Ir2Ni4Ga2C (P4/mmm)

Ir2Ni4Ga2C was modelled from Ir2Ni4In2C (P4/mmm; itself a constructed crystal) by replacing In by Ga.

r2SCAN: meta-GGA DFT (VASP), gave the structure
MACE-MPA-0: machine-learned potential, relaxed for itself

Computing times, on virtual CPUs of a shared Intel Xeon server
Method | k-points | One run
r2SCAN (VASP) | 8×8×4 | 4.6 min on 2 CPUs
SCAN+rVV10 (VASP) | 8×8×4 | 5 min on 2 CPUs
MACE-MPA-0 | n/a | under 1 s on 1 CPU
One run is the wall time to compute the 9-atom cell from scratch, at fixed geometry with those k-points, plus any analysis of its bands, orbitals and charges, which differs between methods.

A machine-learned potential finds that this structure, once disturbed, distorts and gains at least 23 meV per atom. The properties listed below are for a state with no moment on Ni. The formation energy's elemental references include diamond-cubic C. The density of states is a broadened average over interpolated bands, and can be 20% or more from the value at the Fermi level itself.

Property | r2SCAN | MACE-MPA-0
Formation energy (eV/atom) | −0.200 | −0.195
Volume per atom (Å³) | 11.83 | 12.01
Bulk modulus (GPa) | n/a | 191
Density of states at E_F (states/eV per atom) | 0.24 | n/a

It has no band gap in r2SCAN, and the states at the Fermi level are mainly Ni d and Ir d.

At 0 K, MACE-MPA-0 finds it unstable, with imaginary vibration at the zone centre (down to 34i cm⁻¹).

The crystal is tetragonal, P4/mmm (No. 123), with a = 3.759 Å, c = 7.537 Å. Its sites are C 1a (0, 0, 0); Ni 2e (0, 1/2, 1/2), 2f (0, 1/2, 0); Ga 2h (1/2, 1/2, 0.274); Ir 2g (0, 0, 0.261).